Relaxed structures: Hf3S2Te4

In Hf3S2Te4, every Hf atom was replaced by Ti, Ge or Sn. Each began in the structure of Hf3S2Te4, and the atoms and the lattice relaxed within its symmetry.

Ge3S2Te4 (P3m1), relaxed in rev-vdW-DF2 (VASP):
{"group": "P3m1", "cell": {"a": 3.592, "c": 19.934}, "sites": [["Ge", "1b", "1/3", "2/3", 0.3099], ["Ge", "1b", "1/3", "2/3", 0.6741], ["Ge", "1b", "1/3", "2/3", 0.999], ["S", "1a", 0, 0, 0.0668], ["S", "1a", 0, 0, 0.7412], ["Te", "1a", 0, 0, 0.4088], ["Te", "1c", "2/3", "1/3", 0.213], ["Te", "1c", "2/3", "1/3", 0.5593], ["Te", "1c", "2/3", "1/3", 0.8904]]}

Ge3S2Te4 (P3m1), held on the lattice of Hf3S2Te4, relaxed in r2SCAN+D3(BJ) (VASP):
{"group": "P3m1", "cell": {"a": 3.843, "c": 19.528}, "sites": [["Ge", "1b", "1/3", "2/3", 0.3051], ["Ge", "1b", "1/3", "2/3", 0.6701], ["Ge", "1b", "1/3", "2/3", 0.9923], ["S", "1a", 0, 0, 0.0599], ["S", "1a", 0, 0, 0.7368], ["Te", "1a", 0, 0, 0.3933], ["Te", "1c", "2/3", "1/3", 0.2184], ["Te", "1c", "2/3", "1/3", 0.582], ["Te", "1c", "2/3", "1/3", 0.9047]]}

Ge3S2Te4 (P3m1), held on the lattice of Hf3S2Te4, relaxed in rev-vdW-DF2 (VASP):
{"group": "P3m1", "cell": {"a": 3.809, "c": 19.476}, "sites": [["Ge", "1b", "1/3", "2/3", 0.3053], ["Ge", "1b", "1/3", "2/3", 0.6709], ["Ge", "1b", "1/3", "2/3", 0.9978], ["S", "1a", 0, 0, 0.0665], ["S", "1a", 0, 0, 0.7383], ["Te", "1a", 0, 0, 0.398], ["Te", "1c", "2/3", "1/3", 0.2141], ["Te", "1c", "2/3", "1/3", 0.5714], ["Te", "1c", "2/3", "1/3", 0.9003]]}
